Relaxed structures: Pnma LaYO3(001) on Fdd2 Sr3P4(100)

2 cells of LaYO3(001) on 2 of Sr3P4(100), with [100] along [001]; the film is strained by +2.2% and −3.9% in the plane and +0.9% along its normal. The learned potential PET-MAD placed the film on the substrate, for up to three pairs of terminations. DFT then relaxed up to 6 Å on each side of the interface, with the rest of the substrate held and the rest of the film rigid, and the same atoms of each slab alone.

The interface (28 La, 84 O, 56 P, 42 Sr and 28 Y atoms), relaxed in r2SCAN+rVV10:
238
Lattice="5.837 0 0 0 17.3558 0 0 0 60.48" pbc="T T F"
P 2.603 7.118 7.437
P 5.522 15.796 7.437
P 5.347 0.241 8.58
P 2.429 8.919 8.58
Sr 5.351 8.123 8.712
Sr 2.432 16.801 8.712
Sr 5.458 2.856 9.657
Sr 2.539 11.534 9.657
Sr 2.62 6.004 10.059
Sr 5.539 14.682 10.059
P 0.186 0.192 10.823
P 5.632 5.669 10.805
P 3.105 8.87 10.823
P 2.713 14.347 10.805
P 1.881 1.604 11.239
P 4.799 10.282 11.239
P 4.3 4.357 12.008
P 1.382 13.035 12.008
Sr 4.38 1.399 13.059
Sr 1.416 4.29 13.115
Sr 4.444 7.356 13.127
Sr 1.461 10.077 13.059
Sr 4.334 12.968 13.115
Sr 1.525 16.034 13.127
P 4.368 4.319 14.241
P 1.45 12.997 14.241
P 1.404 7.342 14.398
P 4.322 16.02 14.398
P 5.782 3.003 15.349
P 2.863 11.681 15.349
P 5.828 8.658 15.506
P 2.909 17.336 15.506
Sr 2.927 2.921 16.625
Sr 0.008 11.599 16.625
Sr 5.815 0 16.658
Sr 0.008 5.757 16.69
Sr 2.897 8.678 16.658
Sr 2.927 14.435 16.69
P 2.909 0.02 17.809
P 5.828 8.697 17.809
P 2.863 5.675 17.966
P 5.782 14.353 17.966
P 4.322 1.336 18.917
P 1.404 10.014 18.917
P 1.45 4.359 19.074
P 4.368 13.037 19.074
Sr 1.467 1.418 20.193
Sr 4.356 4.339 20.225
Sr 4.386 10.096 20.193
Sr 1.438 13.017 20.225
Sr 1.467 7.26 20.258
Sr 4.386 15.938 20.258
P 1.45 4.319 21.377
P 4.368 12.997 21.377
P 4.322 7.342 21.534
P 1.404 16.02 21.534
P 2.863 3.003 22.485
P 5.782 11.681 22.485
P 2.909 8.658 22.642
P 5.828 17.336 22.642
Sr 2.897 0 23.793
Sr 0.008 2.921 23.761
Sr 2.927 5.757 23.826
Sr 5.815 8.678 23.793
Sr 2.927 11.599 23.761
Sr 0.008 14.435 23.826
P 5.828 0.02 24.944
P 2.909 8.697 24.944
P 5.782 5.675 25.102
P 2.863 14.353 25.102
P 1.404 1.336 26.052
P 4.322 10.014 26.052
P 4.368 4.359 26.21
P 1.45 13.037 26.21
Sr 4.38 1.408 27.277
Sr 1.43 4.279 27.31
Sr 4.322 7.184 27.27
Sr 1.415 10.251 27.271
Sr 4.333 13.08 27.427
Sr 1.4 15.922 27.395
P 4.397 4.307 28.463
P 1.413 13.068 28.648
P 4.29 16.041 28.729
P 0.952 7.838 29.08
P 2.44 6.227 29.487
P 2.728 0.071 29.587
P 5.692 2.969 29.642
P 2.927 11.896 29.807
Sr 3.369 9.04 30.284
Sr 2.676 3.072 30.499
Sr 5.576 0.259 30.919
P 0.326 8.834 31.035
Sr 5.509 5.838 31.076
Sr 3.227 14.606 31.088
Sr 0.27 11.849 31.429
P 2.566 0.074 31.833
P 1.778 8.45 32.589
P 3.654 1.707 32.855
O 4.645 14.701 33.291
O 5.11 1.083 33.377
O 4.842 6.324 33.503
O 4.899 10.738 33.474
O 1.464 12.703 33.538
O 0.748 4.051 33.816
La 4.261 8.407 34.26
Y 0.891 14.747 34.287
Y 1.16 1.919 34.42
Y 1.053 6.22 34.452
Y 0.999 10.566 34.52
La 3.757 16.618 34.549
La 3.949 12.663 34.551
La 4.297 4.158 34.694
O 1.33 16.96 35.064
O 0.701 8.423 35.317
O 2.72 5.603 35.708
O 2.667 14.43 35.657
O 2.665 2.631 35.837
O 2.571 11.276 35.854
O 5.604 14.291 36.081
O 5.687 2.449 36.162
O 5.597 11.289 36.219
O 5.695 5.617 36.252
O 4.063 8.409 36.657
O 4.244 17.029 36.747
La 1.276 4.037 37.314
La 1.196 12.772 37.331
Y 3.945 1.888 37.447
Y 3.904 6.25 37.447
Y 3.89 10.538 37.454
Y 3.921 14.832 37.494
La 0.795 17.049 37.467
La 0.706 8.367 37.61
O 3.647 4.056 38.199
O 3.601 12.732 38.21
O 2.171 1.198 38.628
O 2.132 15.483 38.598
O 2.166 6.841 38.656
O 2.165 9.899 38.671
O 5.082 1.213 39.22
O 5.089 6.866 39.214
O 5.082 9.891 39.22
O 5.089 15.544 39.214
O 0.675 4.037 39.645
O 0.675 12.715 39.645
La 3.652 8.375 40.298
La 3.652 17.053 40.298
Y 0.996 1.867 40.412
Y 0.997 6.204 40.41
Y 0.996 10.545 40.412
Y 0.997 14.882 40.41
La 4.178 4.036 40.528
La 4.178 12.714 40.528
O 1.316 8.376 41.177
O 1.316 17.054 41.177
O 2.742 2.525 41.606
O 2.745 5.55 41.605
O 2.742 11.203 41.606
O 2.745 14.228 41.605
O 5.661 2.526 42.178
O 5.662 5.548 42.177
O 5.661 11.204 42.178
O 5.662 14.226 42.177
O 4.235 8.376 42.606
O 4.235 17.054 42.606
La 1.259 4.036 43.258
La 1.259 12.714 43.258
Y 3.914 1.867 43.372
Y 3.916 6.204 43.374
Y 3.914 10.545 43.372
Y 3.916 14.882 43.374
La 0.733 8.376 43.487
La 0.733 17.054 43.487
O 3.594 4.037 44.138
O 3.594 12.715 44.138
O 2.162 1.215 44.563
O 2.171 6.865 44.569
O 2.162 9.893 44.563
O 2.171 15.543 44.569
O 5.082 1.213 45.142
O 5.089 6.866 45.137
O 5.082 9.891 45.142
O 5.089 15.544 45.137
O 0.675 4.037 45.567
O 0.675 12.715 45.567
La 3.652 8.375 46.22
La 3.652 17.053 46.22
Y 0.996 1.867 46.335
Y 0.997 6.204 46.332
Y 0.996 10.545 46.335
Y 0.997 14.882 46.332
La 4.178 4.036 46.45
La 4.178 12.714 46.45
O 1.316 8.376 47.099
O 1.316 17.054 47.099
O 2.742 2.525 47.529
O 2.745 5.55 47.528
O 2.742 11.203 47.529
O 2.745 14.228 47.528
O 5.661 2.526 48.1
O 5.662 5.548 48.099
O 5.661 11.204 48.1
O 5.662 14.226 48.099
O 4.227 8.376 48.558
O 4.227 17.054 48.558
La 1.318 4.039 49.13
La 1.318 12.717 49.13
Y 3.943 1.846 49.324
Y 3.944 6.227 49.326
Y 3.943 10.524 49.324
Y 3.944 14.905 49.326
La 0.714 8.374 49.452
La 0.714 17.052 49.452
O 3.66 4.037 50.078
O 3.66 12.714 50.078
O 1.93 1.611 50.202
O 1.927 6.455 50.197
O 1.93 10.289 50.202
O 1.927 15.133 50.197
O 5.109 1.172 51.103
O 5.115 6.917 51.091
O 5.109 9.849 51.103
O 5.115 15.595 51.091
O 0.619 4.037 52.083
O 0.619 12.715 52.083
Y 1.18 1.842 52.168
Y 1.182 6.231 52.165
Y 1.18 10.52 52.168
Y 1.182 14.908 52.165
La 4.064 4.034 52.338
La 4.064 12.711 52.338
La 3.857 8.381 52.529
La 3.857 17.059 52.529
O 1.481 8.374 52.57
O 1.481 17.052 52.57
O 3.199 2.03 53.066
O 3.201 6.04 53.053
O 3.199 10.707 53.066
O 3.201 14.718 53.053

The strained slab of Pnma LaYO3(001) alone (28 La, 84 O and 28 Y atoms), relaxed in r2SCAN+rVV10:
140
Lattice="5.837 0 0 0 17.3558 0 0 0 33.6" pbc="T T F"
O 4.574 6.444 7.142
O 4.599 10.466 7.12
O 4.6 14.962 7.111
O 4.605 1.639 7.165
O 1.318 12.712 7.159
O 0.614 4.032 7.372
La 3.619 12.719 7.636
Y 0.821 1.906 7.907
La 4.064 4.071 7.92
Y 0.797 6.156 7.913
La 3.744 8.435 7.865
Y 0.791 10.646 7.913
Y 0.794 14.781 7.907
La 3.762 17.004 7.856
O 1.28 8.423 8.18
O 1.303 17.002 8.152
O 2.641 2.549 9.138
O 2.581 5.57 9.163
O 2.644 11.168 9.152
O 2.638 14.247 9.156
O 5.624 5.585 9.711
O 5.77 2.262 9.817
O 5.802 14.448 9.838
O 5.821 10.959 9.86
O 4.223 8.378 10.11
O 4.195 17.041 10.111
La 1.232 4.01 10.721
La 1.256 12.722 10.776
Y 3.874 1.879 10.867
Y 3.863 6.193 10.875
Y 3.898 10.596 10.858
Y 3.894 14.849 10.859
La 0.714 8.444 10.991
La 0.706 17.035 10.981
O 3.59 4.035 11.627
O 3.613 12.716 11.633
O 2.15 1.179 12.069
O 2.143 6.917 12.068
O 2.167 9.898 12.078
O 2.163 15.546 12.074
O 5.07 1.217 12.64
O 5.078 6.87 12.635
O 5.07 9.895 12.64
O 5.078 15.548 12.635
O 0.664 4.041 13.065
O 0.664 12.719 13.065
La 3.641 8.379 13.718
La 3.641 17.057 13.718
Y 0.984 1.871 13.833
Y 0.986 6.208 13.83
Y 0.984 10.549 13.833
Y 0.986 14.886 13.83
La 4.166 4.04 13.948
La 4.166 12.718 13.948
O 1.304 8.38 14.597
O 1.304 17.058 14.597
O 2.731 2.529 15.027
O 2.733 5.554 15.026
O 2.731 11.207 15.027
O 2.733 14.232 15.026
O 5.65 2.53 15.598
O 5.651 5.551 15.598
O 5.65 11.208 15.598
O 5.651 14.229 15.598
O 4.223 8.38 16.027
O 4.223 17.058 16.027
La 1.247 4.04 16.679
La 1.247 12.718 16.679
Y 3.902 1.871 16.792
Y 3.904 6.208 16.795
Y 3.902 10.549 16.792
Y 3.904 14.886 16.795
La 0.722 8.38 16.908
La 0.722 17.058 16.908
O 3.583 4.041 17.559
O 3.583 12.719 17.559
O 2.15 1.218 17.983
O 2.16 6.869 17.989
O 2.15 9.896 17.983
O 2.16 15.547 17.989
O 5.07 1.217 18.563
O 5.078 6.87 18.557
O 5.07 9.895 18.563
O 5.078 15.548 18.557
O 0.664 4.041 18.988
O 0.664 12.719 18.988
La 3.641 8.379 19.641
La 3.641 17.057 19.641
Y 0.984 1.871 19.755
Y 0.986 6.208 19.752
Y 0.984 10.549 19.755
Y 0.986 14.886 19.752
La 4.166 4.04 19.87
La 4.166 12.718 19.87
O 1.304 8.38 20.519
O 1.304 17.058 20.519
O 2.731 2.529 20.949
O 2.733 5.554 20.948
O 2.731 11.207 20.949
O 2.733 14.232 20.948
O 5.65 2.53 21.52
O 5.651 5.551 21.52
O 5.65 11.208 21.52
O 5.651 14.229 21.52
O 4.216 8.38 21.978
O 4.216 17.058 21.978
La 1.306 4.043 22.55
La 1.306 12.721 22.55
Y 3.932 1.85 22.744
Y 3.932 6.23 22.746
Y 3.932 10.528 22.744
Y 3.932 14.908 22.746
La 0.702 8.378 22.872
La 0.702 17.056 22.872
O 3.648 4.04 23.499
O 3.648 12.718 23.499
O 1.918 1.615 23.622
O 1.916 6.459 23.617
O 1.918 10.293 23.622
O 1.916 15.137 23.617
O 5.098 1.175 24.523
O 5.103 6.921 24.512
O 5.098 9.853 24.523
O 5.103 15.599 24.512
O 0.607 4.041 25.503
O 0.607 12.719 25.503
Y 1.168 1.846 25.588
Y 1.171 6.234 25.586
Y 1.168 10.524 25.588
Y 1.171 14.912 25.586
La 4.053 4.037 25.758
La 4.053 12.715 25.758
La 3.845 8.385 25.949
La 3.845 17.062 25.949
O 1.47 8.377 25.991
O 1.47 17.055 25.991
O 3.187 2.033 26.487
O 3.189 6.044 26.473
O 3.187 10.711 26.487
O 3.189 14.722 26.473
